Relaxed structures: Fm-3m Rh(111) on Pm-3m TmTl(111)

4 cells of Rh(111) on 1 of TmTl(111), with [01-1] along [10-1]; the film is strained by −2.3% and −2.3% in the plane and +1.4% along its normal. The learned potential PET-MAD placed the film on the substrate, for up to three pairs of terminations. DFT then relaxed up to 6 Å on each side of the interface, with the rest of the substrate held and the rest of the film rigid, and the same atoms of each slab alone.

The interface (Rh24Tl6Tm6), relaxed in r2SCAN+rVV10:
36
Lattice="5.243 0 0 -2.6215 4.5405 0 0 0 38.4" pbc="T T F"
Tl 0.002 3.034 6.861
Tm 2.623 1.516 7.802
Tl 5.239 0 8.71
Tm -0.003 3.026 10.059
Tl 2.622 1.516 11.126
Tm 0 0 12.255
Tl 0 3.027 13.325
Tm 2.621 1.518 14.64
Tl -0.001 0.007 15.349
Tm 0.002 3.037 16.785
Tl 2.629 1.522 18.085
Tm 0.009 0.008 18.37
Rh 0.011 3.037 19.351
Rh 1.33 0.773 20.549
Rh 3.93 0.775 20.532
Rh 2.632 3.027 20.549
Rh 0 1.553 22.683
Rh -1.295 3.792 22.695
Rh 1.291 3.791 22.683
Rh 2.628 1.527 22.804
Rh 0.004 0.016 24.91
Rh 2.628 0.009 24.939
Rh -1.3 2.287 24.939
Rh 1.312 2.287 24.931
Rh 1.318 0.771 27.148
Rh 3.94 0.771 27.148
Rh 0.008 3.041 27.148
Rh 2.629 3.041 27.148
Rh 0.011 1.521 29.338
Rh 2.633 1.521 29.338
Rh -1.299 3.791 29.338
Rh 1.322 3.791 29.338
Rh 0.01 0.009 31.515
Rh 2.631 0.009 31.515
Rh -1.301 2.279 31.515
Rh 1.321 2.279 31.515

The strained slab of Fm-3m Rh(111) alone (Rh24), relaxed in r2SCAN+rVV10:
24
Lattice="5.243 0 0 -2.6215 4.5405 0 0 0 24" pbc="T T F"
Rh 1.335 0.772 6.522
Rh 3.957 0.772 6.522
Rh 0.025 3.042 6.522
Rh 2.646 3.042 6.522
Rh 0.024 1.528 8.699
Rh 2.645 1.528 8.699
Rh -1.287 3.798 8.699
Rh 1.335 3.798 8.699
Rh 0.023 0.015 10.89
Rh 2.645 0.015 10.89
Rh -1.288 2.286 10.89
Rh 1.334 2.286 10.89
Rh 1.334 0.776 13.111
Rh 3.955 0.776 13.111
Rh 0.023 3.046 13.111
Rh 2.644 3.046 13.111
Rh 0.027 1.526 15.3
Rh 2.648 1.526 15.3
Rh -1.284 3.796 15.3
Rh 1.338 3.796 15.3
Rh 0.025 0.014 17.478
Rh 2.647 0.014 17.478
Rh -1.285 2.284 17.478
Rh 1.336 2.284 17.478

The interface (Rh24Tl6Tm6), relaxed in r2SCAN+rVV10:
36
Lattice="5.243 0 0 -2.6215 4.5405 0 0 0 38.4" pbc="T T F"
Tm 0.002 0.001 6.875
Tl 0.002 3.027 7.398
Tm 2.622 1.512 8.793
Tl 0.001 0.001 9.992
Tm -0.001 3.025 11.003
Tl 2.621 1.514 12.16
Tm 0 0 13.23
Tl -0.005 3.029 14.387
Tm 2.619 1.513 15.294
Tl 2.622 4.537 16.496
Tl 2.617 1.511 18.212
Tm 0 3.022 18.191
Rh 1.321 2.258 20.496
Rh 3.939 2.257 20.492
Rh -2.613 4.529 20.493
Rh 0.009 4.532 20.492
Rh 1.315 0.743 22.714
Rh 3.949 0.741 22.71
Rh 0.008 3.016 22.689
Rh 2.63 3.021 22.713
Rh 0.014 1.502 24.913
Rh 2.637 1.498 24.903
Rh -1.295 3.769 24.913
Rh 1.323 3.768 24.913
Rh -1.296 2.256 27.13
Rh 1.325 2.256 27.13
Rh -2.607 4.526 27.13
Rh 0.015 4.526 27.13
Rh 1.329 0.735 29.32
Rh 3.951 0.735 29.32
Rh 0.018 3.006 29.32
Rh 2.64 3.006 29.32
Rh 0.017 1.494 31.497
Rh 2.639 1.494 31.497
Rh -1.294 3.764 31.497
Rh 1.328 3.764 31.497
